Relaxed structures from a DFT study of Co(iPr-dad)2 adsorbed on Co/Si-terminated CoSi(100)

They can include metastable forms and reference structures, such as a clean host or a free molecule. Learned potentials proposed many of the starting structures, and made any amorphous part.

A slab (C16Co65H32N4Si64), relaxed in rev-vdW-DF2 with the first 64 atoms held:
181
Lattice="12.4992 0 0 0 12.4992 0 0 0 30" pbc="T T F"
Co 0 2.219 6
Co 6.25 2.219 6
Co 3.125 5.344 6
Co 9.374 5.344 6
Co 0 8.469 6
Co 6.25 8.469 6
Co 3.125 11.594 6
Co 9.374 11.594 6
Si 0.983 0 6.055
Si 7.232 0 6.055
Si 4.107 3.125 6.055
Si 10.357 3.125 6.055
Si 0.983 6.25 6.055
Si 7.232 6.25 6.055
Si 4.107 9.374 6.055
Si 10.357 9.374 6.055
Si 4.687 0.58 6.874
Si 10.937 0.58 6.874
Co 2.468 1.562 6.929
Co 8.718 1.562 6.929
Si 1.562 3.704 6.874
Si 7.812 3.704 6.874
Co 5.593 4.687 6.929
Co 11.842 4.687 6.929
Si 4.687 6.829 6.874
Si 10.937 6.829 6.874
Co 2.468 7.812 6.929
Co 8.718 7.812 6.929
Si 1.562 9.954 6.874
Si 7.812 9.954 6.874
Co 5.593 10.937 6.929
Co 11.842 10.937 6.929
Co 4.687 2.468 8.21
Co 10.937 2.468 8.21
Co 1.562 5.593 8.21
Co 7.812 5.593 8.21
Co 4.687 8.718 8.21
Co 10.937 8.718 8.21
Co 1.562 11.842 8.21
Co 7.812 11.842 8.21
Si 0.58 1.562 8.264
Si 6.829 1.562 8.264
Si 3.704 4.687 8.264
Si 9.954 4.687 8.264
Si 0.58 7.812 8.264
Si 6.829 7.812 8.264
Si 3.704 10.937 8.264
Si 9.954 10.937 8.264
Co 5.344 0 9.139
Co 11.594 0 9.139
Si 3.125 0.983 9.084
Si 9.374 0.983 9.084
Co 2.219 3.125 9.139
Co 8.469 3.125 9.139
Si 0 4.107 9.084
Si 6.25 4.107 9.084
Co 5.344 6.25 9.139
Co 11.594 6.25 9.139
Si 3.125 7.232 9.084
Si 9.374 7.232 9.084
Co 2.219 9.374 9.139
Co 8.469 9.374 9.139
Si 0 10.357 9.084
Si 6.25 10.357 9.084
Co 0.019 2.226 10.433
Co 6.264 2.222 10.424
Co 3.136 5.344 10.433
Co 9.39 5.339 10.426
Co 0.01 8.461 10.428
Co 6.257 8.46 10.42
Co 3.136 11.592 10.424
Co 9.384 11.589 10.425
Si 0.984 0.003 10.487
Si 4.112 3.127 10.488
Si 10.363 3.125 10.492
Si 0.995 6.249 10.511
Si 7.229 6.246 10.482
Si 4.104 9.36 10.487
Si 10.356 9.371 10.488
Si 7.233 12.495 10.491
Si 4.702 0.567 11.296
Si 10.94 0.571 11.304
Co 2.484 1.546 11.318
Co 8.736 1.53 11.31
Si 1.589 3.716 11.309
Si 7.828 3.689 11.297
Co 5.607 4.674 11.321
Co 11.869 4.675 11.319
Si 4.683 6.803 11.336
Si 10.944 6.822 11.312
Co 2.477 7.787 11.342
Co 8.728 7.786 11.295
Si 1.57 9.94 11.304
Si 7.81 9.941 11.298
Co 5.606 10.902 11.301
Co 11.85 10.915 11.3
Co 4.734 2.48 12.601
Co 10.984 2.491 12.613
Co 7.858 5.61 12.595
Co 4.709 8.704 12.592
Co 10.972 8.739 12.61
Co 1.601 11.865 12.601
Co 7.851 11.854 12.61
Co 1.648 5.641 12.675
Si 0.609 1.535 12.836
Si 3.739 4.677 12.849
Si 9.973 4.666 12.822
Si 0.599 7.786 12.828
Si 6.832 7.774 12.806
Si 3.732 10.902 12.806
Si 9.972 10.914 12.847
Si 6.861 1.531 12.851
Si 3.232 0.915 13.444
Co 2.224 3.061 13.424
Co 8.469 3.065 13.405
Si 6.364 4.036 13.445
Si 0.112 4.056 13.427
Co 11.568 6.178 13.446
Si 9.432 7.203 13.441
Co 2.209 9.323 13.429
Co 8.439 9.316 13.407
Si 0.074 10.328 13.435
Co 5.334 12.432 13.403
Co 11.58 12.449 13.413
Si 9.47 0.939 13.479
Co 5.362 6.126 13.517
Si 6.331 10.299 13.464
Si 3.266 7.22 13.73
H 2.098 9.341 15.248
H 11.241 6.329 15.346
H 4.757 9.056 15.347
H 2.61 2.976 15.405
C 5.036 6.555 15.474
H 0.734 7.781 15.525
H 5.926 7.183 15.627
N 3.741 7.264 15.721
H 5.145 2.454 15.858
H 11.106 8.859 15.875
H 3.135 10.646 15.947
H 5.941 4.635 16.047
H 0.161 5.399 16.018
C 5.053 5.271 16.115
C 4.042 8.686 16.109
C 2.829 9.598 16.07
C 11.955 6.217 16.21
C 2.466 2.991 16.513
C 0.195 7.532 16.454
H 1.617 3.651 16.738
H 2.228 1.963 16.827
N 3.972 4.891 16.759
C 11.729 8.673 16.764
C 4.923 2.556 16.932
H 2.216 9.504 16.979
H 12.263 9.604 17.005
H 11.318 5.946 17.07
Co 2.768 6.285 17.129
C 3.747 3.497 17.179
H 4.667 1.555 17.31
H 5.835 2.888 17.451
N 1.222 7.282 17.473
C 4.716 8.796 17.477
H 5.584 8.126 17.562
H 11.05 8.429 17.595
H 5.073 9.828 17.621
H 3.54 3.522 18.262
H 4.004 8.556 18.28
C 0.922 7.449 18.762
N 2.749 6.084 18.976
H 4.525 5.023 19.11
H 0.022 7.965 19.098
C 1.844 6.842 19.617
C 3.837 5.518 19.808
H 5.067 7.319 19.86
H 2.651 3.734 20.248
C 4.645 6.584 20.555
H 1.857 6.979 20.699
C 3.276 4.469 20.776
H 5.475 6.105 21.096
H 4.1 3.935 21.273
H 4.029 7.119 21.293
H 2.658 4.939 21.555

A slab (C16Co65H32N4Si64, net moment 0.1 μB), relaxed in rev-vdW-DF2 with the first 64 atoms held:
181
Lattice="12.4992 0 0 0 12.4992 0 0 0 30" pbc="T T F"
Co 0 2.219 6
Co 6.25 2.219 6
Co 3.125 5.344 6
Co 9.374 5.344 6
Co 0 8.469 6
Co 6.25 8.469 6
Co 3.125 11.594 6
Co 9.374 11.594 6
Si 0.983 0 6.055
Si 7.232 0 6.055
Si 4.107 3.125 6.055
Si 10.357 3.125 6.055
Si 0.983 6.25 6.055
Si 7.232 6.25 6.055
Si 4.107 9.374 6.055
Si 10.357 9.374 6.055
Si 4.687 0.58 6.874
Si 10.937 0.58 6.874
Co 2.468 1.562 6.929
Co 8.718 1.562 6.929
Si 1.562 3.704 6.874
Si 7.812 3.704 6.874
Co 5.593 4.687 6.929
Co 11.842 4.687 6.929
Si 4.687 6.829 6.874
Si 10.937 6.829 6.874
Co 2.468 7.812 6.929
Co 8.718 7.812 6.929
Si 1.562 9.954 6.874
Si 7.812 9.954 6.874
Co 5.593 10.937 6.929
Co 11.842 10.937 6.929
Co 4.687 2.468 8.21
Co 10.937 2.468 8.21
Co 1.562 5.593 8.21
Co 7.812 5.593 8.21
Co 4.687 8.718 8.21
Co 10.937 8.718 8.21
Co 1.562 11.842 8.21
Co 7.812 11.842 8.21
Si 0.58 1.562 8.264
Si 6.829 1.562 8.264
Si 3.704 4.687 8.264
Si 9.954 4.687 8.264
Si 0.58 7.812 8.264
Si 6.829 7.812 8.264
Si 3.704 10.937 8.264
Si 9.954 10.937 8.264
Co 5.344 0 9.139
Co 11.594 0 9.139
Si 3.125 0.983 9.084
Si 9.374 0.983 9.084
Co 2.219 3.125 9.139
Co 8.469 3.125 9.139
Si 0 4.107 9.084
Si 6.25 4.107 9.084
Co 5.344 6.25 9.139
Co 11.594 6.25 9.139
Si 3.125 7.232 9.084
Si 9.374 7.232 9.084
Co 2.219 9.374 9.139
Co 8.469 9.374 9.139
Si 0 10.357 9.084
Si 6.25 10.357 9.084
Co 0.008 2.211 10.42
Co 6.26 2.211 10.428
Co 3.135 5.34 10.425
Co 9.386 5.342 10.424
Co 0.015 8.472 10.424
Co 6.269 8.475 10.433
Co 3.141 11.588 10.425
Co 9.386 11.594 10.433
Si 7.244 0 10.511
Si 4.107 3.122 10.488
Si 10.354 3.11 10.487
Si 0.984 6.245 10.491
Si 7.234 6.253 10.487
Si 4.113 9.374 10.492
Si 10.362 9.376 10.488
Si 0.979 12.496 10.482
Si 4.695 0.572 11.312
Si 10.933 0.554 11.335
Co 2.479 1.536 11.295
Co 8.727 1.537 11.342
Si 1.561 3.691 11.298
Si 7.82 3.69 11.304
Co 5.601 4.665 11.3
Co 11.856 4.653 11.301
Si 4.691 6.821 11.304
Si 10.951 6.817 11.296
Co 2.487 7.779 11.31
Co 8.734 7.796 11.318
Si 1.579 9.939 11.296
Si 7.839 9.965 11.309
Co 5.62 10.925 11.319
Co 11.857 10.923 11.321
Co 4.723 2.49 12.611
Co 10.96 2.456 12.591
Co 1.602 5.605 12.609
Co 7.851 5.616 12.601
Co 4.735 8.741 12.613
Co 10.985 8.73 12.601
Co 1.61 11.86 12.595
Co 7.898 11.892 12.675
Si 0.584 1.525 12.804
Si 6.849 1.536 12.828
Si 3.723 4.665 12.848
Si 9.981 4.653 12.806
Si 6.859 7.785 12.836
Si 3.725 10.916 12.823
Si 9.99 10.927 12.849
Si 0.612 7.781 12.851
Si 3.183 0.953 13.442
Co 2.19 3.067 13.407
Co 8.459 3.073 13.429
Si 6.324 4.078 13.435
Co 5.331 6.2 13.413
Co 11.584 6.182 13.403
Si 9.482 7.165 13.444
Co 2.22 9.315 13.405
Co 8.474 9.312 13.424
Si 0.116 10.286 13.444
Si 6.363 10.307 13.428
Co 5.319 12.428 13.446
Si 0.082 4.05 13.464
Si 3.22 7.189 13.479
Co 11.614 12.377 13.515
Si 9.518 0.971 13.73
H 8.35 3.091 15.247
H 11.008 2.812 15.338
H 5 0.075 15.355
H 8.876 9.232 15.41
C 11.296 0.313 15.47
H 6.997 1.519 15.527
H 12.184 0.943 15.62
N 9.999 1.019 15.721
H 4.873 2.608 15.875
H 9.384 4.4 15.944
H 11.414 8.712 15.856
H 12.208 10.896 16.044
H 6.412 11.64 16.032
C 10.297 2.442 16.104
C 9.081 3.351 16.067
C 11.318 11.529 16.113
C 5.711 12.463 16.221
C 6.458 1.276 16.458
C 8.736 9.244 16.519
H 7.887 9.902 16.749
C 5.497 2.423 16.764
H 8.502 8.215 16.832
N 10.239 11.146 16.759
C 11.195 8.814 16.931
H 8.471 3.254 16.978
H 6.036 3.353 17
Co 9.033 0.038 17.132
H 5.073 12.2 17.081
C 10.018 9.752 17.182
H 10.943 7.812 17.31
H 12.109 9.147 17.447
N 7.485 1.028 17.477
C 10.976 2.559 17.469
H 11.847 1.892 17.552
H 4.819 2.186 17.597
H 11.332 3.593 17.607
H 10.268 2.32 18.275
H 9.815 9.777 18.265
C 7.184 1.191 18.766
N 9.018 12.336 18.978
H 6.281 1.702 19.103
H 10.8 11.284 19.109
C 8.109 0.588 19.62
H 11.341 1.084 19.843
C 10.114 11.779 19.808
H 8.941 9.991 20.264
C 10.92 0.353 20.545
H 8.122 0.725 20.703
C 9.564 10.732 20.785
H 11.753 12.38 21.087
H 10.305 0.893 21.28
H 10.394 10.207 21.28
H 8.948 11.203 21.565

A slab (C16Co65H32N4Si64, net moment 1.9 μB), relaxed in rev-vdW-DF2 with the first 64 atoms held:
181
Lattice="12.4992 0 0 0 12.4992 0 0 0 30" pbc="T T F"
Co 0 2.219 6
Co 6.25 2.219 6
Co 3.125 5.344 6
Co 9.374 5.344 6
Co 0 8.469 6
Co 6.25 8.469 6
Co 3.125 11.594 6
Co 9.374 11.594 6
Si 0.983 0 6.055
Si 7.232 0 6.055
Si 4.107 3.125 6.055
Si 10.357 3.125 6.055
Si 0.983 6.25 6.055
Si 7.232 6.25 6.055
Si 4.107 9.374 6.055
Si 10.357 9.374 6.055
Si 4.687 0.58 6.874
Si 10.937 0.58 6.874
Co 2.468 1.562 6.929
Co 8.718 1.562 6.929
Si 1.562 3.704 6.874
Si 7.812 3.704 6.874
Co 5.593 4.687 6.929
Co 11.842 4.687 6.929
Si 4.687 6.829 6.874
Si 10.937 6.829 6.874
Co 2.468 7.812 6.929
Co 8.718 7.812 6.929
Si 1.562 9.954 6.874
Si 7.812 9.954 6.874
Co 5.593 10.937 6.929
Co 11.842 10.937 6.929
Co 4.687 2.468 8.21
Co 10.937 2.468 8.21
Co 1.562 5.593 8.21
Co 7.812 5.593 8.21
Co 4.687 8.718 8.21
Co 10.937 8.718 8.21
Co 1.562 11.842 8.21
Co 7.812 11.842 8.21
Si 0.58 1.562 8.264
Si 6.829 1.562 8.264
Si 3.704 4.687 8.264
Si 9.954 4.687 8.264
Si 0.58 7.812 8.264
Si 6.829 7.812 8.264
Si 3.704 10.937 8.264
Si 9.954 10.937 8.264
Co 5.344 0 9.139
Co 11.594 0 9.139
Si 3.125 0.983 9.084
Si 9.374 0.983 9.084
Co 2.219 3.125 9.139
Co 8.469 3.125 9.139
Si 0 4.107 9.084
Si 6.25 4.107 9.084
Co 5.344 6.25 9.139
Co 11.594 6.25 9.139
Si 3.125 7.232 9.084
Si 9.374 7.232 9.084
Co 2.219 9.374 9.139
Co 8.469 9.374 9.139
Si 0 10.357 9.084
Si 6.25 10.357 9.084
Co 0.021 2.217 10.426
Co 6.263 2.209 10.424
Co 3.132 5.333 10.431
Co 9.382 5.341 10.425
Co 0.013 8.467 10.427
Co 6.259 8.462 10.424
Co 3.144 11.606 10.428
Co 9.39 11.591 10.424
Si 0.992 0.005 10.494
Si 4.108 3.125 10.491
Si 10.359 3.124 10.487
Si 7.229 6.249 10.494
Si 0.982 6.253 10.488
Si 4.108 9.371 10.492
Si 10.357 9.375 10.494
Si 7.24 12.494 10.49
Si 4.709 0.571 11.298
Si 10.951 0.571 11.293
Co 8.751 1.54 11.313
Si 1.579 3.695 11.333
Si 7.819 3.698 11.298
Co 5.601 4.662 11.302
Co 11.847 4.673 11.29
Si 4.685 6.817 11.303
Si 10.934 6.826 11.3
Co 2.479 7.787 11.314
Co 8.73 7.784 11.315
Si 1.57 9.946 11.305
Si 7.818 9.94 11.304
Co 5.613 10.905 11.308
Co 11.863 10.913 11.31
Co 2.474 1.581 11.371
Co 4.722 2.485 12.613
Co 11.005 2.498 12.616
Co 1.588 5.586 12.607
Co 7.848 5.608 12.614
Co 4.734 8.735 12.613
Co 10.984 8.742 12.61
Co 1.617 11.862 12.607
Co 7.866 11.859 12.607
Si 0.613 1.543 12.802
Si 6.857 1.543 12.793
Si 3.699 4.63 12.841
Si 3.748 10.908 12.838
Si 9.97 4.679 12.85
Si 0.611 7.797 12.855
Si 6.853 7.784 12.859
Si 9.993 10.918 12.852
Co 8.458 3.059 13.41
Si 0.028 4.111 13.419
Si 6.324 4.068 13.439
Co 5.309 6.189 13.406
Co 11.574 6.22 13.411
Co 2.212 9.329 13.416
Co 8.463 9.322 13.408
Co 5.364 12.442 13.405
Co 11.597 12.457 13.401
Si 3.274 0.883 13.47
Si 9.493 0.934 13.457
Si 3.21 7.198 13.469
Si 9.466 7.2 13.482
Si 0.094 10.323 13.473
Si 6.354 10.315 13.48
Co 2.232 2.955 13.759
H 2.368 5.306 15.293
H 6.285 1.39 15.459
H 2.297 11.245 15.484
H 0.36 0.681 15.644
C 1.357 2.641 15.607
H 8.382 2.585 15.669
H 0.423 3.193 15.767
N 2.576 3.264 15.819
C 1.289 1.216 15.896
H 4.727 4.809 15.969
H 8.209 12.485 16.093
C 2.572 4.711 16.202
N 2.326 0.611 16.406
H 7.117 3.631 16.386
C 6.694 1.486 16.483
C 7.654 2.679 16.505
C 2.325 11.636 16.524
H 4.482 11.501 16.557
C 3.958 5.083 16.711
H 0.159 11.342 16.702
C 7.412 0.18 16.829
H 0.474 5.046 16.75
H 6.719 11.826 16.804
Co 3.674 1.969 16.886
H 4.022 6.17 16.875
C 1.474 5.055 17.209
H 3.645 10.063 17.192
C 1.086 11.1 17.242
C 3.625 11.163 17.157
H 1.146 10.003 17.301
N 5.523 1.712 17.351
H 8.241 2.717 17.437
H 1.642 6.072 17.595
H 4.185 4.57 17.66
H 7.87 0.232 17.829
H 1.48 4.356 18.058
H 3.746 11.555 18.179
H 1.011 11.501 18.264
C 5.758 1.946 18.641
N 3.457 2.094 18.826
H 1.394 2.135 18.897
H 6.771 1.989 19.05
C 4.624 2.115 19.457
C 2.222 2.089 19.626
H 2.206 12.412 19.776
H 2.313 4.242 20.011
C 2.087 0.789 20.426
H 4.709 2.223 20.542
C 2.125 3.307 20.554
H 1.099 0.735 20.907
H 1.122 3.36 21.002
H 2.853 0.736 21.213
H 2.854 3.237 21.375

A slab (C16Co65H32N4Si64, net moment 0.4 μB), relaxed in rev-vdW-DF2 with the first 64 atoms held:
181
Lattice="12.4992 0 0 0 12.4992 0 0 0 30" pbc="T T F"
Co 0 2.219 6
Co 6.25 2.219 6
Co 3.125 5.344 6
Co 9.374 5.344 6
Co 0 8.469 6
Co 6.25 8.469 6
Co 3.125 11.594 6
Co 9.374 11.594 6
Si 0.983 0 6.055
Si 7.232 0 6.055
Si 4.107 3.125 6.055
Si 10.357 3.125 6.055
Si 0.983 6.25 6.055
Si 7.232 6.25 6.055
Si 4.107 9.374 6.055
Si 10.357 9.374 6.055
Si 4.687 0.58 6.874
Si 10.937 0.58 6.874
Co 2.468 1.562 6.929
Co 8.718 1.562 6.929
Si 1.562 3.704 6.874
Si 7.812 3.704 6.874
Co 5.593 4.687 6.929
Co 11.842 4.687 6.929
Si 4.687 6.829 6.874
Si 10.937 6.829 6.874
Co 2.468 7.812 6.929
Co 8.718 7.812 6.929
Si 1.562 9.954 6.874
Si 7.812 9.954 6.874
Co 5.593 10.937 6.929
Co 11.842 10.937 6.929
Co 4.687 2.468 8.21
Co 10.937 2.468 8.21
Co 1.562 5.593 8.21
Co 7.812 5.593 8.21
Co 4.687 8.718 8.21
Co 10.937 8.718 8.21
Co 1.562 11.842 8.21
Co 7.812 11.842 8.21
Si 0.58 1.562 8.264
Si 6.829 1.562 8.264
Si 3.704 4.687 8.264
Si 9.954 4.687 8.264
Si 0.58 7.812 8.264
Si 6.829 7.812 8.264
Si 3.704 10.937 8.264
Si 9.954 10.937 8.264
Co 5.344 0 9.139
Co 11.594 0 9.139
Si 3.125 0.983 9.084
Si 9.374 0.983 9.084
Co 2.219 3.125 9.139
Co 8.469 3.125 9.139
Si 0 4.107 9.084
Si 6.25 4.107 9.084
Co 5.344 6.25 9.139
Co 11.594 6.25 9.139
Si 3.125 7.232 9.084
Si 9.374 7.232 9.084
Co 2.219 9.374 9.139
Co 8.469 9.374 9.139
Si 0 10.357 9.084
Si 6.25 10.357 9.084
Co 0.016 2.227 10.427
Co 6.265 2.22 10.43
Co 3.139 5.339 10.427
Co 9.394 5.343 10.426
Co 0.013 8.458 10.426
Co 6.262 8.464 10.43
Co 3.137 11.589 10.425
Co 9.385 11.59 10.425
Si 7.231 0 10.492
Si 4.11 3.123 10.493
Si 10.364 3.128 10.491
Si 0.984 6.247 10.489
Si 7.238 6.251 10.487
Si 4.108 9.37 10.491
Si 10.359 9.368 10.481
Si 0.985 12.498 10.489
Si 4.692 0.567 11.306
Si 10.947 0.57 11.296
Co 2.485 1.532 11.312
Co 8.734 1.539 11.316
Si 1.579 3.695 11.301
Si 7.832 3.697 11.298
Co 5.609 4.673 11.316
Co 11.854 4.689 11.338
Si 4.693 6.819 11.314
Si 10.954 6.816 11.329
Co 2.481 7.783 11.307
Co 8.73 7.795 11.316
Si 1.569 9.939 11.298
Si 7.816 9.945 11.309
Co 5.605 10.91 11.312
Co 11.858 10.909 11.299
Co 4.732 2.486 12.61
Co 10.985 2.481 12.605
Co 1.61 5.61 12.611
Co 7.87 5.617 12.605
Co 4.724 8.734 12.612
Co 10.968 8.726 12.596
Co 1.608 11.858 12.607
Co 7.851 11.859 12.609
Si 6.86 1.536 12.848
Si 3.733 4.67 12.847
Si 9.986 4.666 12.822
Si 0.583 7.76 12.835
Si 6.849 7.794 12.827
Si 3.726 10.911 12.848
Si 9.977 10.911 12.807
Si 0.614 1.535 12.853
Co 2.219 3.069 13.406
Co 8.473 3.069 13.419
Si 6.355 4.05 13.424
Co 2.193 9.313 13.41
Co 8.46 9.321 13.445
Si 0.094 10.305 13.438
Co 5.331 12.447 13.415
Co 11.586 12.436 13.398
Si 3.22 0.942 13.481
Si 9.476 0.925 13.46
Si 0.108 4.045 13.456
Co 5.34 6.184 13.452
Si 3.2 7.197 13.465
Si 9.442 7.193 13.471
Si 6.329 10.322 13.472
Co 11.569 6.154 13.591
H 9.114 9.797 15.329
H 5.332 6.136 15.428
H 8.951 3.421 15.541
H 11.409 3.781 15.596
C 11.609 6.239 15.742
H 12.264 8.358 15.699
H 7.497 4.966 15.807
H 0.114 5.789 15.784
H 6.653 7.281 15.914
H 11.542 10.524 15.908
C 11.531 7.636 16.067
H 5.44 3.713 16.159
C 6.029 6.444 16.257
N 10.56 5.525 16.354
C 8.907 9.781 16.427
H 9.807 2.171 16.487
C 9.543 3.239 16.468
C 10.806 4.083 16.482
H 8.085 9.079 16.626
C 6.879 5.242 16.675
H 8.592 10.798 16.705
N 10.516 7.972 16.831
C 5.999 4.046 17.048
C 11.312 10.365 16.974
H 5.375 6.789 17.075
C 10.179 9.365 17.171
H 8.902 3.469 17.33
H 6.601 3.198 17.406
Co 9.441 6.534 17.399
H 11.011 11.34 17.386
H 12.234 10.045 17.483
H 11.966 2.724 17.72
C 11.643 3.776 17.73
N 7.822 5.649 17.728
H 5.256 4.303 17.818
H 0.042 4.41 17.77
H 9.919 9.347 18.242
H 11.047 3.953 18.639
C 7.404 5.699 19
N 9.326 6.927 19.21
H 6.444 5.293 19.322
H 11.116 7.958 19.291
C 8.293 6.358 19.851
C 10.425 7.497 20.013
H 11.585 5.657 20.055
H 9.324 9.337 20.439
C 11.2 6.407 20.759
H 8.187 6.392 20.936
C 9.926 8.585 20.97
H 12.052 6.847 21.297
H 10.783 9.092 21.437
H 10.558 5.897 21.493
H 9.308 8.163 21.776

A slab (C16Co65H32N4Si64), relaxed in rev-vdW-DF2 with the first 64 atoms held:
181
Lattice="12.4992 0 0 0 12.4992 0 0 0 30" pbc="T T F"
Co 0 2.219 6
Co 6.25 2.219 6
Co 3.125 5.344 6
Co 9.374 5.344 6
Co 0 8.469 6
Co 6.25 8.469 6
Co 3.125 11.594 6
Co 9.374 11.594 6
Si 0.983 0 6.055
Si 7.232 0 6.055
Si 4.107 3.125 6.055
Si 10.357 3.125 6.055
Si 0.983 6.25 6.055
Si 7.232 6.25 6.055
Si 4.107 9.374 6.055
Si 10.357 9.374 6.055
Si 4.687 0.58 6.874
Si 10.937 0.58 6.874
Co 2.468 1.562 6.929
Co 8.718 1.562 6.929
Si 1.562 3.704 6.874
Si 7.812 3.704 6.874
Co 5.593 4.687 6.929
Co 11.842 4.687 6.929
Si 4.687 6.829 6.874
Si 10.937 6.829 6.874
Co 2.468 7.812 6.929
Co 8.718 7.812 6.929
Si 1.562 9.954 6.874
Si 7.812 9.954 6.874
Co 5.593 10.937 6.929
Co 11.842 10.937 6.929
Co 4.687 2.468 8.21
Co 10.937 2.468 8.21
Co 1.562 5.593 8.21
Co 7.812 5.593 8.21
Co 4.687 8.718 8.21
Co 10.937 8.718 8.21
Co 1.562 11.842 8.21
Co 7.812 11.842 8.21
Si 0.58 1.562 8.264
Si 6.829 1.562 8.264
Si 3.704 4.687 8.264
Si 9.954 4.687 8.264
Si 0.58 7.812 8.264
Si 6.829 7.812 8.264
Si 3.704 10.937 8.264
Si 9.954 10.937 8.264
Co 5.344 0 9.139
Co 11.594 0 9.139
Si 3.125 0.983 9.084
Si 9.374 0.983 9.084
Co 2.219 3.125 9.139
Co 8.469 3.125 9.139
Si 0 4.107 9.084
Si 6.25 4.107 9.084
Co 5.344 6.25 9.139
Co 11.594 6.25 9.139
Si 3.125 7.232 9.084
Si 9.374 7.232 9.084
Co 2.219 9.374 9.139
Co 8.469 9.374 9.139
Si 0 10.357 9.084
Si 6.25 10.357 9.084
Co 0.014 2.213 10.425
Co 6.259 2.235 10.431
Co 9.384 5.342 10.427
Co 3.144 5.353 10.425
Co 0.019 8.47 10.427
Co 6.267 8.458 10.418
Co 3.13 11.588 10.425
Co 9.382 11.59 10.424
Si 7.229 0 10.494
Si 4.112 3.13 10.503
Si 10.359 3.123 10.489
Si 7.236 6.249 10.49
Si 0.99 6.252 10.493
Si 4.103 9.376 10.477
Si 10.36 9.38 10.492
Si 0.978 12.487 10.501
Si 4.686 0.572 11.297
Si 10.935 0.571 11.298
Co 2.481 1.532 11.306
Co 8.727 1.533 11.307
Si 1.571 3.694 11.293
Si 7.828 3.694 11.302
Co 11.857 4.674 11.301
Si 4.714 6.817 11.309
Si 10.952 6.82 11.309
Co 2.475 7.808 11.332
Co 8.733 7.79 11.303
Si 1.565 9.94 11.333
Si 7.812 9.947 11.292
Co 5.592 10.913 11.293
Co 11.844 10.913 11.324
Co 5.601 4.702 11.375
Co 4.734 2.483 12.626
Co 10.978 2.493 12.606
Co 1.624 5.597 12.61
Co 7.857 5.61 12.616
Co 4.723 8.703 12.57
Co 10.981 8.741 12.604
Co 1.573 11.826 12.617
Co 7.849 11.852 12.613
Si 3.739 4.654 12.818
Si 9.987 4.676 12.819
Si 0.581 7.8 12.834
Si 6.831 7.768 12.822
Si 0.614 1.532 12.854
Si 6.863 1.529 12.863
Si 3.707 10.883 12.858
Si 9.98 10.916 12.886
Si 3.205 0.916 13.447
Co 2.21 3.06 13.397
Co 8.476 3.07 13.403
Si 0.088 4.056 13.417
Si 9.463 7.198 13.427
Co 8.438 9.312 13.392
Si 6.303 10.307 13.421
Co 5.32 12.439 13.392
Co 11.568 12.477 13.396
Si 9.464 0.945 13.466
Si 6.378 4.028 13.474
Co 11.594 6.185 13.452
Si 3.259 7.161 13.459
Co 2.221 9.264 13.521
Si 0.032 10.351 13.623
Co 5.346 6.159 13.678
Co 1.635 7.301 14.888
H 7.483 8.653 15.385
N 1.776 9.178 15.392
H 10.665 5.398 15.635
C 4.791 5.551 15.623
N 5.243 6.834 15.573
C 0.476 9.833 15.565
H 2.986 11.592 15.595
H 1.573 3.069 15.68
N 2.281 5.748 15.94
H 5.499 4.78 15.988
C 3.434 5.128 15.951
H 3.76 9.15 15.973
H 0.278 5.281 16.131
H 7.238 6.321 16.141
C 11.877 9.044 16.09
H 0.542 10.81 16.07
H 9.767 7.737 16.193
N 11.869 7.761 16.234
H 3.443 4.096 16.32
C 6.962 8.463 16.342
H 10.969 9.643 16.304
C 6.436 7.037 16.432
H 6.131 9.184 16.415
C 2.826 9.562 16.391
C 10.398 5.749 16.647
C 2.983 11.074 16.564
C 1.301 3.48 16.674
C 1.196 5.007 16.662
H 9.341 5.485 16.81
C 10.574 7.256 16.782
H 0.313 3.066 16.929
H 3.943 11.281 17.06
H 7.674 8.665 17.156
H 2.188 11.507 17.193
H 2.023 3.099 17.414
H 10.998 5.195 17.382
H 2.63 7.805 17.654
C 2.566 8.896 17.742
C 6.028 6.758 17.889
H 5.677 5.726 18.029
C 1.116 5.533 18.098
H 0.877 6.603 18.111
H 1.57 9.165 18.13
H 5.217 7.44 18.187
C 10.411 7.676 18.248
H 10.417 8.769 18.362
H 3.316 9.235 18.474
H 2.078 5.373 18.612
H 6.885 6.922 18.559
H 9.458 7.295 18.647
H 0.338 4.992 18.657
H 11.227 7.262 18.859
